Relaxed crystal structures

Fe7Ga3 (C2/m), relaxed in r2SCAN:
{"group": "C2/m", "cell": {"a": 13.772, "b": 3.43, "c": 5.352, "beta": 102}, "sites": [["Fe", "2a", 0, 0, 0], ["Fe", "4i", 0.1973, 0, 0.6004], ["Fe", "4i", 0.3992, 0, 0.191], ["Fe", "4i", 0.4028, 0, 0.6968], ["Ga", "2c", 0, 0, 0.5], ["Ga", "4i", 0.1977, 0, 0.1176]]}

Fe5Ga3Ge2 (Cmcm), relaxed in r2SCAN:
{"group": "Cmcm", "cell": {"a": 4.022, "b": 11.946, "c": 11.464}, "sites": [["Fe", "4c", 0, 0.3414, 0.25], ["Fe", "8f", 0, 0.1535, 0.1391], ["Fe", "8f", 0, 0.4701, 0.637], ["Ga", "4a", 0, 0, 0], ["Ga", "8f", 0, 0.3289, 0.0228], ["Ge", "4c", 0, 0.718, 0.25], ["Ge", "4c", 0, 0.9615, 0.25]]}

Fe2Ga3 (P-3m1), relaxed in r2SCAN:
{"group": "P-3m1", "cell": {"a": 4.147, "c": 4.938}, "sites": [["Fe", "2d", "1/3", "2/3", 0.1043], ["Ga", "1a", 0, 0, 0], ["Ga", "2d", "1/3", "2/3", 0.6142]]}

MnFe4Ga (P-1), relaxed in r2SCAN:
{"group": "P-1", "cell": {"a": 4.852, "b": 5.74, "c": 6.449, "alpha": 102.93, "beta": 110.39, "gamma": 106.95}, "sites": [["Mn", "2i", 0.2593, 0.2169, 0.0791], ["Fe", "2i", 0.2342, 0.3666, 0.7346], ["Fe", "2i", 0.2571, 0.6973, 0.0842], ["Fe", "2i", 0.2653, 0.5474, 0.4207], ["Fe", "2i", 0.261, 0.0355, 0.4119], ["Ga", "2i", 0.2276, 0.8672, 0.735]]}

Fe5Ga3Ge2 (P21), relaxed in r2SCAN:
{"group": "P2_1", "cell": {"a": 23.521, "b": 4.683, "c": 4.717, "beta": 91.41}, "sites": [["Fe", "2a", 0.027, 0.1272, 0.8821], ["Fe", "2a", 0.2235, 0.1855, 0.9186], ["Fe", "2a", 0.4224, 0.1836, 0.8965], ["Fe", "2a", 0.6233, 0.1788, 0.8783], ["Fe", "2a", 0.8272, 0.135, 0.8647], ["Fe", "2a", 0.1286, 0.3809, 0.635], ["Fe", "2a", 0.3309, 0.4026, 0.6374], ["Fe", "2a", 0.531, 0.4029, 0.6087], ["Fe", "2a", 0.7286, 0.3912, 0.5912], ["Fe", "2a", 0.9273, 0.3395, 0.5857], ["Ge", "2a", 0.0683, 0.6486, 0.9252], ["Ga", "2a", 0.1702, 0.8653, 0.6211], ["Ga", "2a", 0.2694, 0.6962, 0.9268], ["Ge", "2a", 0.3669, 0.8812, 0.6069], ["Ga", "2a", 0.4723, 0.6948, 0.9073], ["Ge", "2a", 0.5668, 0.8834, 0.5822], ["Ga", "2a", 0.6722, 0.6926, 0.8808], ["Ge", "2a", 0.7675, 0.8695, 0.5595], ["Ga", "2a", 0.8712, 0.6476, 0.8773], ["Ga", "2a", 0.9684, 0.8245, 0.5936]]}
